Relaxed structures: Fm-3m ScSe(100) on Fm-3m Na2O(111)

5 cells of ScSe(100) on 6 of Na2O(111), with [011] along [10-1]; the film is strained by +4.1% and +0.1% in the plane and −0.4% along its normal. The learned potential PET-MAD placed the film on the substrate, for up to three pairs of terminations. DFT then relaxed up to 6 Å on each side of the interface, with the rest of the substrate held and the rest of the film rigid, and the same atoms of each slab alone.

The interface (72 Na, 36 O, 25 Sc and 25 Se atoms), relaxed in r2SCAN+rVV10:
158
Lattice="3.8615 0 0 0 20.065 0 0 0 44.8" pbc="T T F"
Na 1.936 3.339 6.685
Na 0.006 6.683 6.685
Na 1.936 10.027 6.685
Na 0.006 13.372 6.685
Na 1.936 16.716 6.685
Na 0.006 20.06 6.685
O 1.936 1.113 7.508
O 0.005 4.457 7.508
O 1.936 7.802 7.508
O 0.005 11.146 7.508
O 1.936 14.49 7.508
O 0.005 17.834 7.508
Na 0.006 2.228 8.314
Na 1.937 5.572 8.314
Na 0.006 8.916 8.314
Na 1.937 12.261 8.314
Na 0.006 15.605 8.314
Na 1.937 18.949 8.314
Na 1.931 1.112 9.891
Na 0 4.456 9.891
Na 1.931 7.8 9.891
Na 0 11.145 9.891
Na 1.931 14.489 9.891
Na 0 17.833 9.891
O 0.003 2.228 10.67
O 1.934 5.572 10.67
O 0.003 8.917 10.67
O 1.934 12.261 10.67
O 0.003 15.605 10.67
O 1.934 18.949 10.67
Na 0 0 11.458
Na 1.931 3.344 11.458
Na 0 6.688 11.458
Na 1.931 10.033 11.458
Na 0 13.377 11.458
Na 1.931 16.721 11.458
Na 0 2.229 13.035
Na 1.931 5.574 13.035
Na 0 8.918 13.035
Na 1.931 12.262 13.035
Na 0 15.606 13.035
Na 1.931 18.95 13.035
O 0 0 13.823
O 1.931 3.344 13.823
O 0 6.688 13.823
O 1.931 10.033 13.823
O 0 13.377 13.823
O 1.931 16.721 13.823
Na 1.931 1.115 14.611
Na 0 4.459 14.611
Na 1.931 7.803 14.611
Na 0 11.147 14.611
Na 1.931 14.491 14.611
Na 0 17.836 14.611
Na 0 0 16.188
Na 1.931 3.344 16.188
Na 0 6.688 16.188
Na 1.931 10.033 16.188
Na 0 13.377 16.188
Na 1.931 16.721 16.188
O 1.931 1.115 16.976
O 0 4.459 16.976
O 1.931 7.803 16.976
O 0 11.147 16.976
O 1.931 14.491 16.976
O 0 17.836 16.976
Na 0 2.229 17.764
Na 1.931 5.574 17.764
Na 0 8.918 17.764
Na 1.931 12.262 17.764
Na 0 15.606 17.764
Na 1.931 18.95 17.764
Na 1.931 1.11 19.323
Na 1.931 7.761 19.346
Na 1.93 14.527 19.325
Na 3.861 17.832 19.328
Na 0 4.521 19.389
Na 0 11.157 19.354
O 0 2.235 20.079
O 0 8.968 20.139
O 3.861 15.588 20.12
O 1.93 18.928 20.078
O 1.931 5.623 20.165
O 1.93 12.256 20.178
Na 1.931 3.311 20.88
Na 1.931 9.965 20.875
Na 3.86 13.416 20.87
Na 1.93 16.742 20.922
Na 3.861 20.049 20.868
Na 0.001 6.835 21.109
Na 3.861 2.172 22.441
Na 1.932 5.446 22.485
Na 1.928 12.642 22.463
Na 3.86 15.683 22.536
Na 1.93 18.953 22.461
O 1.931 3.268 23.215
O 3.86 20.052 23.165
O 3.859 13.42 23.29
O 1.93 16.773 23.264
O 0.004 6.529 23.445
Na 0.011 8.757 23.78
Na 1.929 1.049 24.059
Na 0.002 4.191 24.179
Na 0.001 17.946 24.179
Na 1.927 14.791 24.345
Na 3.853 11.611 24.591
Na 1.937 6.973 24.653
O 1.946 9.662 24.911
Sc 1.946 9.593 26.787
Se 0.02 15.576 26.988
Se 0.021 19.523 26.996
Se 0.021 3.373 27.089
Se 0.019 7.395 27.122
Se 0.019 11.594 27.305
Sc 1.952 1.362 27.547
Sc 1.951 17.596 27.491
Sc 1.951 5.32 27.575
Sc 1.951 13.619 27.576
Sc 0.021 15.477 29.834
Sc 0.021 19.516 29.798
Sc 0.021 3.571 29.887
Sc 0.021 7.376 29.918
Se 1.951 9.498 29.907
Sc 0.021 11.625 30.012
Se 1.952 1.482 30.086
Se 1.951 5.487 30.106
Se 1.951 13.544 30.107
Se 1.952 17.511 30.061
Sc 1.951 1.478 32.712
Se 0.02 3.484 32.712
Sc 1.951 5.491 32.712
Se 0.02 7.497 32.712
Sc 1.951 9.504 32.712
Se 0.02 11.51 32.712
Sc 1.951 13.517 32.712
Se 0.02 15.523 32.712
Sc 1.951 17.53 32.712
Se 0.02 19.536 32.712
Se 1.951 1.471 35.35
Se 1.951 5.484 35.35
Se 1.951 9.497 35.35
Se 1.951 13.51 35.35
Se 1.951 17.523 35.35
Sc 0.023 3.478 35.467
Sc 0.023 7.491 35.467
Sc 0.023 11.504 35.467
Sc 0.023 15.517 35.467
Sc 0.023 19.53 35.467
Sc 1.951 1.47 37.91
Sc 1.951 5.483 37.91
Sc 1.951 9.496 37.91
Sc 1.951 13.509 37.91
Sc 1.951 17.522 37.91
Se 0.022 3.477 38.233
Se 0.022 7.49 38.233
Se 0.022 11.503 38.233
Se 0.022 15.516 38.233
Se 0.022 19.529 38.233

The strained slab of Fm-3m ScSe(100) alone (25 Sc and 25 Se atoms), relaxed in r2SCAN+rVV10:
50
Lattice="3.8615 0 0 0 20.065 0 0 0 25.6" pbc="T T F"
Se 0.025 3.522 7.197
Se 0.025 7.536 7.196
Se 0.025 11.548 7.197
Se 0.025 15.562 7.197
Se 0.025 19.574 7.196
Sc 1.956 1.515 7.601
Sc 1.955 5.53 7.601
Sc 1.955 9.541 7.6
Sc 1.955 13.555 7.601
Sc 1.955 17.569 7.6
Sc 0.025 3.526 9.985
Sc 0.025 7.536 9.984
Sc 0.025 11.553 9.985
Sc 0.025 15.562 9.985
Sc 0.025 19.578 9.985
Se 1.956 1.519 10.165
Se 1.956 5.531 10.165
Se 1.956 9.545 10.164
Se 1.956 13.558 10.165
Se 1.956 17.57 10.165
Sc 1.956 1.524 12.808
Se 0.025 3.53 12.808
Sc 1.956 5.537 12.808
Se 0.025 7.543 12.808
Sc 1.956 9.55 12.808
Se 0.025 11.556 12.808
Sc 1.956 13.563 12.808
Se 0.025 15.569 12.808
Sc 1.956 17.576 12.808
Se 0.025 19.582 12.808
Se 1.955 1.517 15.446
Se 1.955 5.53 15.446
Se 1.955 9.543 15.446
Se 1.955 13.556 15.446
Se 1.955 17.569 15.446
Sc 0.027 3.524 15.563
Sc 0.027 7.537 15.563
Sc 0.027 11.55 15.563
Sc 0.027 15.563 15.563
Sc 0.027 19.576 15.563
Sc 1.956 1.516 18.006
Sc 1.956 5.529 18.006
Sc 1.956 9.542 18.006
Sc 1.956 13.555 18.006
Sc 1.956 17.568 18.006
Se 0.026 3.522 18.329
Se 0.026 7.536 18.329
Se 0.026 11.549 18.329
Se 0.026 15.562 18.329
Se 0.026 19.575 18.329
